Relaxed surfaces of PtFe7N2 (P4/mmm)

Miller indices refer to the conventional cell with roughly a = 3.8 Å, c = 7.6 Å. A slab's termination, or an adsorbate's site, needn't be the most stable one. Unless it was free, the lattice is the bulk crystal's, which may come from another functional.

A (001) slab (14 Fe, 4 N and 2 Pt atoms, net moment 40.8 μB), relaxed in r2SCAN with the first 10 atoms held:
20
Lattice="3.8261 0 0 0 3.8261 0 0 0 27.5362" pbc="T T F"
Fe 1.913 1.913 5.715
Pt 0 0 5.951
Fe 1.913 0 7.825
Fe 0 1.913 7.825
N 1.913 1.913 7.752
Fe 0 0 9.664
Fe 1.913 1.913 9.664
Fe 1.913 0 11.507
Fe 0 1.913 11.507
N 1.913 1.913 11.568
Pt 0 0 13.493
Fe 1.913 1.913 13.465
Fe 1.913 0 15.446
Fe 0 1.913 15.446
N 1.913 1.913 15.353
Fe 0 0 17.219
Fe 1.913 1.913 17.251
Fe 1.913 0 18.93
Fe 0 1.913 18.93
N 1.913 1.913 19.24

A (001) slab with O added as an adsorbate (56 Fe, 16 N, 1 O and 8 Pt atoms, net moment 164.6 μB), relaxed in r2SCAN with the first 40 atoms held:
81
Lattice="7.6522 0 0 0 7.6522 0 0 0 27.5362" pbc="T T F"
Fe 1.913 1.913 5.715
Fe 5.739 1.913 5.715
Fe 1.913 5.739 5.715
Fe 5.739 5.739 5.715
Pt 0 0 5.951
Pt 3.826 0 5.951
Pt 0 3.826 5.951
Pt 3.826 3.826 5.951
Fe 1.913 0 7.825
Fe 5.739 0 7.825
Fe 0 1.913 7.825
N 1.913 1.913 7.752
Fe 3.826 1.913 7.825
N 5.739 1.913 7.752
Fe 1.913 3.826 7.825
Fe 5.739 3.826 7.825
Fe 0 5.739 7.825
N 1.913 5.739 7.752
Fe 3.826 5.739 7.825
N 5.739 5.739 7.752
Fe 0 0 9.664
Fe 3.826 0 9.664
Fe 1.913 1.913 9.664
Fe 5.739 1.913 9.664
Fe 0 3.826 9.664
Fe 3.826 3.826 9.664
Fe 1.913 5.739 9.664
Fe 5.739 5.739 9.664
Fe 1.913 0 11.507
Fe 5.739 0 11.507
Fe 0 1.913 11.507
Fe 3.826 1.913 11.507
Fe 1.913 3.826 11.507
Fe 5.739 3.826 11.507
Fe 0 5.739 11.507
Fe 3.826 5.739 11.507
N 1.913 1.913 11.568
N 5.739 1.913 11.568
N 1.913 5.739 11.568
N 5.739 5.739 11.568
Pt 0 0 13.451
Pt 3.826 0 13.476
Fe 1.923 1.923 13.467
Fe 5.729 1.923 13.467
Pt 0 3.826 13.476
Pt 3.826 3.826 13.503
Fe 1.923 5.729 13.467
Fe 5.729 5.729 13.467
Fe 1.908 0 15.389
Fe 5.744 0 15.389
Fe 0 1.908 15.389
N 1.912 1.912 15.366
N 5.74 1.912 15.366
Fe 0 5.744 15.389
N 1.912 5.74 15.366
N 5.74 5.74 15.366
Fe 3.826 1.902 15.479
Fe 1.902 3.826 15.479
Fe 5.75 3.826 15.479
Fe 3.826 5.75 15.479
Fe 0 0 17.194
Fe 3.826 0 17.235
Fe 0 3.826 17.235
Fe 3.826 3.826 17.215
Fe 1.843 1.843 17.272
Fe 5.809 1.843 17.272
Fe 1.843 5.809 17.272
Fe 5.809 5.809 17.272
Fe 3.826 1.899 18.853
Fe 1.899 3.826 18.853
Fe 5.754 3.826 18.853
Fe 3.826 5.754 18.853
Fe 1.904 0 19.128
Fe 5.748 0 19.128
Fe 0 1.904 19.128
Fe 0 5.748 19.128
N 1.961 1.961 19.251
N 5.692 1.961 19.251
N 1.961 5.692 19.251
N 5.692 5.692 19.251
O 0 0 19.814

A (001) slab (56 Fe, 16 N and 8 Pt atoms, net moment 163.3 μB), relaxed in r2SCAN with the first 40 atoms held:
80
Lattice="7.6522 0 0 0 7.6522 0 0 0 27.5362" pbc="T T F"
Fe 1.913 1.913 5.715
Fe 5.739 1.913 5.715
Fe 1.913 5.739 5.715
Fe 5.739 5.739 5.715
Pt 0 0 5.951
Pt 3.826 0 5.951
Pt 0 3.826 5.951
Pt 3.826 3.826 5.951
Fe 1.913 0 7.825
Fe 5.739 0 7.825
Fe 0 1.913 7.825
N 1.913 1.913 7.752
Fe 3.826 1.913 7.825
N 5.739 1.913 7.752
Fe 1.913 3.826 7.825
Fe 5.739 3.826 7.825
Fe 0 5.739 7.825
N 1.913 5.739 7.752
Fe 3.826 5.739 7.825
N 5.739 5.739 7.752
Fe 0 0 9.664
Fe 3.826 0 9.664
Fe 1.913 1.913 9.664
Fe 5.739 1.913 9.664
Fe 0 3.826 9.664
Fe 3.826 3.826 9.664
Fe 1.913 5.739 9.664
Fe 5.739 5.739 9.664
Fe 1.913 0 11.507
Fe 5.739 0 11.507
Fe 0 1.913 11.507
Fe 3.826 1.913 11.507
Fe 1.913 3.826 11.507
Fe 5.739 3.826 11.507
Fe 0 5.739 11.507
Fe 3.826 5.739 11.507
N 1.913 1.913 11.568
N 5.739 1.913 11.568
N 1.913 5.739 11.568
N 5.739 5.739 11.568
Pt 0 0 13.482
Pt 3.826 0 13.489
Fe 1.917 1.917 13.467
Fe 5.735 1.917 13.467
Pt 0 3.826 13.489
Pt 3.826 3.826 13.495
Fe 1.917 5.735 13.467
Fe 5.735 5.735 13.467
Fe 1.91 0 15.424
Fe 5.742 0 15.424
Fe 0 1.91 15.424
N 1.912 1.912 15.359
N 5.74 1.912 15.359
Fe 0 5.742 15.424
N 1.912 5.74 15.359
N 5.74 5.74 15.359
Fe 3.826 1.91 15.458
Fe 1.91 3.826 15.458
Fe 5.742 3.826 15.458
Fe 3.826 5.742 15.458
Fe 0 0 17.235
Fe 3.826 0 17.226
Fe 0 3.826 17.226
Fe 3.826 3.826 17.227
Fe 1.892 1.892 17.262
Fe 5.761 1.892 17.262
Fe 1.892 5.761 17.262
Fe 5.761 5.761 17.262
Fe 3.826 1.9 18.902
Fe 1.9 3.826 18.902
Fe 5.752 3.826 18.902
Fe 3.826 5.752 18.902
Fe 1.903 0 19.013
Fe 5.749 0 19.013
Fe 0 1.903 19.013
Fe 0 5.749 19.013
N 1.921 1.921 19.257
N 5.731 1.921 19.257
N 1.921 5.731 19.257
N 5.731 5.731 19.257
